Relaxed crystal structures

BaV3NS4 (Cm), relaxed in r2SCAN:
{"group": "Cm", "cell": {"a": 8.286, "b": 10.65, "c": 8.096, "beta": 104.47}, "sites": [["Ba", "4b", 0, 0.2388, 0], ["V", "2a", 0.2127, 0, 0.7886], ["V", "2a", 0.2817, 0, 0.2534], ["V", "4b", 0.0585, 0.1283, 0.444], ["V", "4b", 0.4258, 0.1261, 0.5632], ["N", "2a", 0.2283, 0, 0.0051], ["N", "2a", 0.2463, 0, 0.4976], ["S", "2a", 0.514, 0, 0.8176], ["S", "2a", 0.5644, 0, 0.3989], ["S", "2a", 0.9324, 0, 0.6184], ["S", "2a", 0.9643, 0, 0.196], ["S", "4b", 0.1978, 0.232, 0.7036], ["S", "4b", 0.299, 0.2336, 0.3068]]}

BaV3NS4 (P1), relaxed in r2SCAN:
{"group": "P1", "cell": {"a": 5.814, "b": 6.368, "c": 17.877, "alpha": 95.27, "beta": 95.79, "gamma": 92.01}, "sites": [["Ba", "1a", 0, 0, 0], ["Ba", "1a", 0.0571, 0.5547, 0.206], ["Ba", "1a", 0.4926, 0.4993, 0.0002], ["Ba", "1a", 0.5661, 0.0537, 0.2059], ["V", "1a", 0.0067, 0.4396, 0.7541], ["V", "1a", 0.0131, 0.94, 0.7559], ["V", "1a", 0.2189, 0.8524, 0.4584], ["V", "1a", 0.2197, 0.3532, 0.4586], ["V", "1a", 0.436, 0.146, 0.5742], ["V", "1a", 0.4374, 0.6462, 0.5741], ["V", "1a", 0.4724, 0.198, 0.7544], ["V", "1a", 0.4759, 0.7012, 0.7563], ["V", "1a", 0.7205, 0.103, 0.4583], ["V", "1a", 0.721, 0.6034, 0.4581], ["V", "1a", 0.9335, 0.3947, 0.5742], ["V", "1a", 0.9332, 0.8948, 0.5741], ["N", "1a", 0.0823, 0.6281, 0.5189], ["N", "1a", 0.0827, 0.1284, 0.519], ["N", "1a", 0.583, 0.3786, 0.519], ["N", "1a", 0.5837, 0.8791, 0.5189], ["S", "1a", 0.0022, 0.5081, 0.0299], ["S", "1a", 0.0558, 0.0468, 0.176], ["S", "1a", 0.1906, 0.221, 0.8381], ["S", "1a", 0.1935, 0.7197, 0.8375], ["S", "1a", 0.2913, 0.4165, 0.6637], ["S", "1a", 0.2905, 0.915, 0.6642], ["S", "1a", 0.3661, 0.0859, 0.3775], ["S", "1a", 0.3675, 0.5863, 0.3775], ["S", "1a", 0.5086, 0.0062, 0.028], ["S", "1a", 0.548, 0.5456, 0.1759], ["S", "1a", 0.6899, 0.4746, 0.8283], ["S", "1a", 0.6904, 0.9735, 0.8281], ["S", "1a", 0.7931, 0.6648, 0.665], ["S", "1a", 0.7938, 0.1635, 0.6651], ["S", "1a", 0.8665, 0.3366, 0.3763], ["S", "1a", 0.8664, 0.8356, 0.3762]]}

BaV3NS4 (C2/m), relaxed in r2SCAN:
{"group": "C2/m", "cell": {"a": 12.879, "b": 3.882, "c": 7.017, "beta": 103.06}, "sites": [["N", "2a", 0, 0, 0], ["V", "2b", 0, 0.5, 0], ["Ba", "2c", 0, 0, 0.5], ["V", "4i", 0.1554, 0, 0.0728], ["S", "4i", 0.1428, 0.5, 0.2926], ["S", "4i", 0.1485, 0.5, 0.8317]]}

BaV3NS4 (Pmmn), relaxed in r2SCAN:
{"group": "Pmmn", "origin": 2, "cell": {"a": 12.402, "b": 3.878, "c": 7.052}, "sites": [["N", "2a", 0.25, 0.25, 0.1279], ["V", "2b", 0.25, 0.75, 0.1345], ["Ba", "2a", 0.25, 0.25, 0.6014], ["V", "4f", 0.4075, 0.25, 0.1189], ["S", "4f", 0.3942, 0.75, 0.8837], ["S", "4f", 0.4001, 0.75, 0.3454]]}

BaV3NS4 (P21), relaxed in r2SCAN:
{"group": "P2_1", "cell": {"a": 8.619, "b": 5.624, "c": 8.836, "beta": 118.94}, "sites": [["Ba", "2a", 0.1804, 0, 0.4705], ["V", "2a", 0.0063, 0.736, 0.9967], ["V", "2a", 0.2721, 0.2664, 0.9306], ["V", "2a", 0.2841, 0.7436, 0.9292], ["N", "2a", 0.1327, 0.5009, 0.9586], ["S", "2a", 0.0062, 0.9983, 0.7667], ["S", "2a", 0.2317, 0.5003, 0.6816], ["S", "2a", 0.2756, 0.9976, 0.1602], ["S", "2a", 0.4719, 0.0029, 0.8687]]}

BaV3NS4 (Pm), relaxed in r2SCAN:
{"group": "Pm", "cell": {"a": 7.665, "b": 3.852, "c": 12.101, "beta": 100.56}, "sites": [["Ba", "1a", 0, 0, 0], ["Ba", "1a", 0.4217, 0, 0.455], ["V", "1a", 0.5033, 0, 0.9018], ["V", "1a", 0.7216, 0, 0.2291], ["V", "1a", 0.9189, 0, 0.5516], ["V", "1b", 0.2248, 0.5, 0.7421], ["V", "1b", 0.6122, 0.5, 0.0651], ["V", "1b", 0.8269, 0.5, 0.3939], ["N", "1a", 0.6229, 0, 0.0676], ["N", "1a", 0.8245, 0, 0.3898], ["S", "1a", 0.023, 0, 0.7489], ["S", "1a", 0.4176, 0, 0.7113], ["S", "1b", 0.1225, 0.5, 0.5238], ["S", "1b", 0.3128, 0.5, 0.9456], ["S", "1b", 0.5247, 0.5, 0.2608], ["S", "1b", 0.7041, 0.5, 0.8873], ["S", "1b", 0.7188, 0.5, 0.5678], ["S", "1b", 0.9206, 0.5, 0.1989]]}

BaV3NS4 (Pmmn), no spin, relaxed in r2SCAN:
{"group": "Pmmn", "origin": 2, "cell": {"a": 11.947, "b": 3.763, "c": 7.127}, "sites": [["N", "2a", 0.25, 0.25, 0.1588], ["V", "2b", 0.25, 0.75, 0.1246], ["Ba", "2a", 0.25, 0.25, 0.576], ["V", "4f", 0.4064, 0.25, 0.1053], ["S", "4f", 0.3918, 0.75, 0.8771], ["S", "4f", 0.4093, 0.75, 0.334]]}

BaV3NS4 (P21/m), no spin, relaxed in r2SCAN:
{"group": "P2_1/m", "cell": {"a": 8.371, "b": 5.446, "c": 8.712, "beta": 116.26}, "sites": [["Ba", "2e", 0.1772, 0.25, 0.4597], ["V", "2a", 0, 0, 0], ["V", "4f", 0.2882, 0.5264, 0.9308], ["N", "2e", 0.8742, 0.25, 0.0513], ["S", "2e", 0.011, 0.25, 0.7677], ["S", "2e", 0.2776, 0.25, 0.1525], ["S", "2e", 0.4759, 0.25, 0.8532], ["S", "2e", 0.7583, 0.25, 0.3228]]}

BaV3NS4 (Pmmn), relaxed in HSE06:
{"group": "Pmmn", "origin": 2, "cell": {"a": 12.389, "b": 3.886, "c": 7.078}, "sites": [["N", "2a", 0.25, 0.25, 0.1254], ["V", "2b", 0.25, 0.75, 0.1306], ["Ba", "2a", 0.25, 0.25, 0.5984], ["V", "4f", 0.4061, 0.25, 0.1191], ["S", "4f", 0.3944, 0.75, 0.8839], ["S", "4f", 0.3992, 0.75, 0.344]]}

BaV3NS4 (P21), relaxed in HSE06:
{"group": "P2_1", "cell": {"a": 8.673, "b": 5.635, "c": 8.839, "beta": 118.85}, "sites": [["Ba", "2a", 0.1813, 0, 0.4752], ["V", "2a", 0.0095, 0.7296, 0.997], ["V", "2a", 0.2725, 0.2667, 0.9322], ["V", "2a", 0.2838, 0.7447, 0.9304], ["N", "2a", 0.1355, 0.4988, 0.9638], ["S", "2a", 0.0095, 0.9963, 0.7691], ["S", "2a", 0.2273, 0.4997, 0.6812], ["S", "2a", 0.2718, 0.9966, 0.1612], ["S", "2a", 0.4699, 0.0023, 0.8692]]}

BaV3NS4 (P21/c), relaxed in r2SCAN:
{"group": "P2_1/c", "cell": {"a": 6.669, "b": 11.064, "c": 19.906, "beta": 99.54}, "sites": [["Ba", "4e", 0.2093, 0.0584, 0.4192], ["Ba", "4e", 0.2643, 0.608, 0.5335], ["V", "4e", 0.1192, 0.1843, 0.235], ["V", "4e", 0.1123, 0.5992, 0.7282], ["V", "4e", 0.1917, 0.73, 0.3832], ["V", "4e", 0.3063, 0.2288, 0.1129], ["V", "4e", 0.383, 0.6811, 0.2678], ["V", "4e", 0.3836, 0.1033, 0.769], ["N", "4e", 0.144, 0.7095, 0.8006], ["N", "4e", 0.3543, 0.2116, 0.6971], ["S", "4e", 0.0203, 0.1803, 0.5427], ["S", "4e", 0.0586, 0.0733, 0.1252], ["S", "4e", 0.1121, 0.5379, 0.2184], ["S", "4e", 0.1679, 0.1973, 0.8382], ["S", "4e", 0.3383, 0.7095, 0.6668], ["S", "4e", 0.3873, 0.0376, 0.2804], ["S", "4e", 0.4376, 0.5728, 0.3767], ["S", "4e", 0.4727, 0.679, 0.9569]]}
